Relaxed surfaces of Sr2Ti6O13 (C2/m)

Miller indices refer to the conventional cell with roughly a = 15.2 Å, b = 3.8 Å, c = 9.2 Å, beta = 99.2°. A slab's termination, or an adsorbate's site, needn't be the most stable one. Unless it was free, the lattice is the bulk crystal's, which may come from another functional.

A (20-1) slab with H2O added as an adsorbate (H2O53Sr8Ti24), relaxed in r2SCAN+U with the first 26 atoms held:
87
Lattice="7.7878 0 0 1.9475 10.8797 0 0 0 26.6507" pbc="T T F"
O 3.889 7.205 6.514
O 7.783 7.205 6.513
O 3.888 1.479 6.745
O 7.784 1.479 6.744
Sr 1.942 5.773 7.274
Sr 5.836 5.768 7.274
Ti 1.943 10.568 7.328
Ti 5.837 10.568 7.328
O 3.89 10.228 7.549
O 7.784 10.228 7.547
O 3.889 4.234 7.88
O 7.786 4.234 7.881
Ti 3.89 8.262 7.903
Ti 7.782 8.262 7.902
O 1.942 8.556 7.977
O 5.837 8.556 7.976
Ti 3.888 2.46 8.254
Ti 7.783 2.458 8.254
O 1.942 2.227 8.755
O 5.836 2.227 8.754
O 3.892 6.798 9.117
O 7.783 6.797 9.116
O 3.889 0.436 9.194
O 7.783 0.437 9.194
Ti 1.943 0.168 9.682
Ti 5.836 0.169 9.682
O 1.943 4.962 9.82
O 5.837 4.962 9.821
Ti 3.89 5.104 9.965
Ti 7.785 5.105 9.964
O 3.889 9.335 10.133
O 7.783 9.336 10.131
O 3.889 3.108 10.309
O 7.783 3.108 10.315
Ti 1.944 3.082 10.689
Ti 5.833 3.081 10.689
Sr 1.944 7.9 10.958
Sr 5.834 7.893 10.952
O 1.944 1.106 11.236
O 5.833 1.105 11.236
O 3.889 5.881 11.633
O 7.786 5.893 11.627
O 1.945 3.431 12.521
O 5.831 3.43 12.523
O 3.898 8.211 12.926
O 7.775 8.221 12.924
Sr 3.89 1.401 13.209
Sr 7.786 1.435 13.164
Ti 3.891 6.238 13.468
Ti 7.783 6.258 13.458
O 1.941 6.224 13.835
O 5.839 6.222 13.834
O 3.854 10.864 14.028
O 7.822 10.87 14.032
Ti 1.931 4.233 14.178
Ti 5.847 4.233 14.179
O 3.889 4.337 14.336
O 7.783 4.397 14.305
Ti 3.906 9.143 14.485
Ti 7.766 9.149 14.49
O 1.843 2.543 15.042
O 5.932 2.547 15.048
O 1.944 8.873 14.979
O 5.835 8.884 14.984
O 3.891 7.08 15.404
O 7.783 7.102 15.398
O 3.89 0.786 15.923
Ti 1.939 6.865 15.909
Ti 5.842 6.872 15.91
O 7.783 0.752 16.202
Ti 1.964 1.01 16.154
Ti 5.817 1.011 16.156
O 1.922 5.077 16.265
O 5.856 5.083 16.263
O 3.903 9.955 16.575
O 7.77 9.954 16.572
Sr 7.784 3.459 16.832
Sr 3.891 3.557 16.822
Ti 1.944 9.636 16.836
Ti 5.836 9.636 16.963
O 1.942 7.836 17.418
O 5.837 7.816 17.438
O 2.061 1.98 17.638
O 5.72 1.98 17.64
H 3.124 0.72 18.581
H 4.653 0.715 18.588
O 3.886 0.105 18.692

A (20-1) slab with H2O added as an adsorbate (H2O53Sr8Ti24), relaxed in r2SCAN+U with the first 26 atoms held:
87
Lattice="7.7878 0 0 1.9475 10.8797 0 0 0 26.6507" pbc="T T F"
O 3.889 7.205 6.514
O 7.783 7.205 6.513
O 3.888 1.479 6.745
O 7.784 1.479 6.744
Sr 1.942 5.773 7.274
Sr 5.836 5.768 7.274
Ti 1.943 10.568 7.328
Ti 5.837 10.568 7.328
O 3.89 10.228 7.549
O 7.784 10.228 7.547
O 3.889 4.234 7.88
O 7.786 4.234 7.881
Ti 3.89 8.262 7.903
Ti 7.782 8.262 7.902
O 1.942 8.556 7.977
O 5.837 8.556 7.976
Ti 3.888 2.46 8.254
Ti 7.783 2.458 8.254
O 1.942 2.227 8.755
O 5.836 2.227 8.754
O 3.892 6.798 9.117
O 7.783 6.797 9.116
O 3.889 0.436 9.194
O 7.783 0.437 9.194
Ti 1.943 0.168 9.682
Ti 5.836 0.169 9.682
O 1.943 4.965 9.82
O 5.838 4.96 9.824
Ti 3.892 5.104 9.965
Ti 7.783 5.107 9.966
O 3.89 9.337 10.132
O 7.783 9.334 10.126
O 3.889 3.107 10.312
O 7.783 3.108 10.323
Ti 1.946 3.09 10.687
Ti 5.832 3.082 10.704
Sr 1.943 7.903 10.958
Sr 5.835 7.892 10.955
O 1.947 1.106 11.239
O 5.83 1.093 11.241
O 3.895 5.885 11.629
O 7.781 5.916 11.619
O 1.947 3.436 12.517
O 5.834 3.394 12.541
O 3.899 8.22 12.925
O 7.784 8.256 12.938
Sr 7.802 1.448 13.119
Sr 3.863 1.406 13.185
Ti 3.891 6.243 13.464
Ti 7.789 6.27 13.456
O 1.948 6.228 13.838
O 5.838 6.227 13.846
O 3.842 10.868 14.04
O 5.891 0.027 14.102
Ti 1.926 4.236 14.186
Ti 5.843 4.22 14.206
O 3.889 4.339 14.336
O 7.779 4.413 14.307
Ti 3.913 9.148 14.486
Ti 7.764 9.139 14.518
O 1.816 2.524 15.028
O 1.952 8.884 15.012
O 5.837 8.921 14.988
O 5.93 2.648 15.161
O 3.893 7.09 15.398
O 7.788 7.113 15.396
Ti 1.949 6.86 15.905
Ti 5.838 6.888 15.886
O 3.885 0.802 15.992
Ti 5.838 0.92 16.045
Ti 1.969 1.03 16.191
O 1.934 5.07 16.247
O 7.785 0.684 16.313
O 5.85 5.141 16.303
O 7.72 9.805 16.615
O 3.964 9.919 16.587
Sr 3.909 3.545 16.83
Sr 7.785 3.49 16.844
Ti 1.961 9.603 16.882
Ti 5.852 9.664 17.059
O 1.967 7.798 17.434
O 5.82 7.872 17.421
O 2.033 2.046 17.622
O 5.79 2.156 17.772
H 5.642 1.63 18.564
H 3.27 0.461 18.736
O 5.793 10.566 18.659

A (20-1) slab with NH3 added as an adsorbate (H3NO52Sr8Ti24), relaxed in r2SCAN+U with the first 26 atoms held:
88
Lattice="7.7878 0 0 1.9475 10.8797 0 0 0 26.6507" pbc="T T F"
O 3.889 7.205 6.514
O 7.783 7.205 6.513
O 3.888 1.479 6.745
O 7.784 1.479 6.744
Sr 1.942 5.773 7.274
Sr 5.836 5.768 7.274
Ti 1.943 10.568 7.328
Ti 5.837 10.568 7.328
O 3.89 10.228 7.549
O 7.784 10.228 7.547
O 3.889 4.234 7.88
O 7.786 4.234 7.881
Ti 3.89 8.262 7.903
Ti 7.782 8.262 7.902
O 1.942 8.556 7.977
O 5.837 8.556 7.976
Ti 3.888 2.46 8.254
Ti 7.783 2.458 8.254
O 1.942 2.227 8.755
O 5.836 2.227 8.754
O 3.892 6.798 9.117
O 7.783 6.797 9.116
O 3.889 0.436 9.194
O 7.783 0.437 9.194
Ti 1.943 0.168 9.682
Ti 5.836 0.169 9.682
O 1.945 4.948 9.818
O 5.836 4.957 9.83
Ti 7.785 5.09 9.948
Ti 3.887 5.092 9.965
O 3.891 9.33 10.121
O 7.782 9.328 10.102
O 3.888 3.105 10.308
O 7.783 3.108 10.317
Ti 1.945 3.071 10.714
Ti 5.832 3.077 10.718
Sr 1.931 7.897 10.891
Sr 5.85 7.891 10.884
O 1.944 1.096 11.238
O 5.83 1.091 11.242
O 3.871 5.845 11.644
O 7.803 5.895 11.593
O 1.95 3.406 12.554
O 5.817 3.414 12.551
O 7.795 8.243 12.832
O 3.884 8.17 12.897
Sr 3.899 1.392 13.259
Sr 7.781 1.43 13.253
Ti 7.782 6.249 13.417
Ti 3.896 6.448 13.405
O 5.784 6.177 13.747
O 1.994 6.194 13.793
O 1.931 0.102 14.147
O 7.795 10.871 14.106
Ti 1.954 4.201 14.218
Ti 5.818 4.192 14.238
O 3.884 4.356 14.336
O 7.781 4.43 14.281
Ti 7.786 9.116 14.396
Ti 3.888 9.249 14.643
O 1.853 8.903 15.02
O 5.931 8.873 15.002
O 5.988 2.533 15.056
O 1.785 2.586 15.099
O 7.792 7.1 15.339
O 3.887 7.144 15.384
Ti 1.933 6.903 15.876
Ti 5.853 6.907 15.9
O 3.891 0.87 16.118
O 1.908 5.13 16.24
O 5.858 5.092 16.196
O 7.779 0.744 16.324
Ti 1.969 1.105 16.298
Ti 5.808 1.109 16.34
O 3.944 9.994 16.752
Sr 7.786 3.584 16.867
Ti 1.918 9.669 16.877
Ti 5.855 9.654 16.859
O 7.727 10.064 16.921
Sr 3.878 3.76 17.107
O 1.97 7.83 17.424
O 5.845 7.732 17.453
O 1.973 2.174 17.676
O 5.802 2.22 17.677
H 3.115 6.44 18.634
H 4.718 6.373 18.699
N 3.883 5.81 18.873
H 3.837 5.662 19.875

A (20-1) slab with NH3 added as an adsorbate (H3NO52Sr8Ti24), relaxed in r2SCAN+U with the first 26 atoms held:
88
Lattice="7.7878 0 0 1.9475 10.8797 0 0 0 26.6507" pbc="T T F"
O 3.889 7.205 6.514
O 7.783 7.205 6.513
O 3.888 1.479 6.745
O 7.784 1.479 6.744
Sr 1.942 5.773 7.274
Sr 5.836 5.768 7.274
Ti 1.943 10.568 7.328
Ti 5.837 10.568 7.328
O 3.89 10.228 7.549
O 7.784 10.228 7.547
O 3.889 4.234 7.88
O 7.786 4.234 7.881
Ti 3.89 8.262 7.903
Ti 7.782 8.262 7.902
O 1.942 8.556 7.977
O 5.837 8.556 7.976
Ti 3.888 2.46 8.254
Ti 7.783 2.458 8.254
O 1.942 2.227 8.755
O 5.836 2.227 8.754
O 3.892 6.798 9.117
O 7.783 6.797 9.116
O 3.889 0.436 9.194
O 7.783 0.437 9.194
Ti 1.943 0.168 9.682
Ti 5.836 0.169 9.682
O 1.943 4.962 9.827
O 5.836 4.962 9.817
Ti 3.889 5.106 9.965
Ti 7.785 5.103 9.962
O 3.891 9.334 10.128
O 7.784 9.338 10.132
O 3.888 3.108 10.323
O 7.783 3.107 10.314
Ti 1.938 3.082 10.707
Ti 5.838 3.091 10.687
Sr 1.943 7.888 10.94
Sr 5.838 7.9 10.962
O 1.94 1.092 11.242
O 5.844 1.106 11.24
O 3.886 5.907 11.62
O 7.784 5.885 11.627
O 1.934 3.392 12.545
O 5.837 3.433 12.52
O 3.89 8.246 12.928
O 7.776 8.22 12.919
Sr 3.897 1.443 13.119
Sr 7.733 1.404 13.17
Ti 7.779 6.242 13.461
Ti 3.888 6.262 13.456
O 5.834 6.215 13.844
O 1.938 6.219 13.85
O 7.73 10.871 14.041
O 1.973 0.038 14.104
Ti 1.938 4.215 14.208
Ti 5.813 4.228 14.19
O 7.774 4.344 14.334
O 3.88 4.395 14.311
Ti 3.858 9.142 14.507
Ti 7.804 9.147 14.48
O 5.74 2.514 15.024
O 1.937 8.916 14.961
O 5.843 8.88 15.003
O 1.998 2.643 15.172
O 3.887 7.113 15.393
O 7.782 7.094 15.4
Ti 1.938 6.896 15.882
Ti 5.835 6.854 15.901
O 7.771 0.765 16.066
Ti 1.949 0.913 16.053
Ti 5.854 1.029 16.209
O 5.818 5.069 16.249
O 3.888 0.686 16.311
O 1.95 5.148 16.302
O 3.835 9.788 16.569
O 7.854 9.917 16.591
Sr 7.795 3.542 16.819
Sr 3.878 3.488 16.858
Ti 5.856 9.593 16.87
Ti 1.965 9.686 17.063
O 5.849 7.794 17.434
O 1.931 7.892 17.417
O 5.889 2.091 17.61
O 1.888 2.148 17.78
H 1.668 1.59 18.535
N 1.964 10.541 18.798
H 7.268 0.517 18.916
H 1.925 10.001 19.654

A (20-1) slab with NH3 added as an adsorbate (H3NO52Sr8Ti24), relaxed in r2SCAN+U with the first 26 atoms held:
88
Lattice="7.7878 0 0 1.9475 10.8797 0 0 0 26.6507" pbc="T T F"
O 3.889 7.205 6.514
O 7.783 7.205 6.513
O 3.888 1.479 6.745
O 7.784 1.479 6.744
Sr 1.942 5.773 7.274
Sr 5.836 5.768 7.274
Ti 1.943 10.568 7.328
Ti 5.837 10.568 7.328
O 3.89 10.228 7.549
O 7.784 10.228 7.547
O 3.889 4.234 7.88
O 7.786 4.234 7.881
Ti 3.89 8.262 7.903
Ti 7.782 8.262 7.902
O 1.942 8.556 7.977
O 5.837 8.556 7.976
Ti 3.888 2.46 8.254
Ti 7.783 2.458 8.254
O 1.942 2.227 8.755
O 5.836 2.227 8.754
O 3.892 6.798 9.117
O 7.783 6.797 9.116
O 3.889 0.436 9.194
O 7.783 0.437 9.194
Ti 1.943 0.168 9.682
Ti 5.836 0.169 9.682
O 1.944 4.963 9.823
O 5.837 4.96 9.818
Ti 3.89 5.105 9.964
Ti 7.784 5.104 9.964
O 3.889 9.335 10.132
O 7.783 9.336 10.131
O 3.889 3.108 10.313
O 7.783 3.108 10.31
Ti 1.94 3.081 10.69
Ti 5.837 3.081 10.687
Sr 1.94 7.897 10.954
Sr 5.837 7.9 10.958
O 1.941 1.106 11.236
O 5.836 1.106 11.236
O 3.896 5.887 11.631
O 7.78 5.881 11.632
O 1.941 3.429 12.524
O 5.836 3.43 12.521
O 3.886 8.216 12.92
O 7.788 8.212 12.92
Sr 3.89 1.427 13.173
Sr 7.785 1.415 13.211
Ti 7.785 6.244 13.465
Ti 3.889 6.255 13.46
O 1.945 6.221 13.83
O 5.836 6.222 13.839
O 3.907 10.873 14.027
O 7.769 10.869 14.024
Ti 1.948 4.233 14.18
Ti 5.83 4.229 14.177
O 7.782 4.349 14.329
O 3.89 4.383 14.316
Ti 3.87 9.154 14.482
Ti 7.803 9.151 14.479
O 5.787 2.542 15.047
O 1.942 8.881 14.971
O 5.837 8.878 14.962
O 1.99 2.543 15.051
O 3.889 7.099 15.399
O 7.784 7.087 15.401
Ti 1.945 6.878 15.908
Ti 5.835 6.866 15.904
O 7.784 0.777 16.042
O 3.89 0.759 16.183
Ti 1.932 1.031 16.2
Ti 5.85 1.03 16.2
O 1.951 5.09 16.261
O 5.827 5.085 16.271
O 3.883 9.959 16.571
O 7.789 9.96 16.574
Sr 3.89 3.495 16.827
Sr 7.786 3.543 16.818
Ti 5.838 9.636 16.811
Ti 1.943 9.647 16.937
O 1.94 7.825 17.435
O 5.835 7.847 17.415
O 5.892 2.037 17.648
O 1.891 2.034 17.652
H 6.963 0.538 18.884
H 0.798 0.559 18.86
N 1.941 10.808 18.876
H 1.961 10.273 19.735
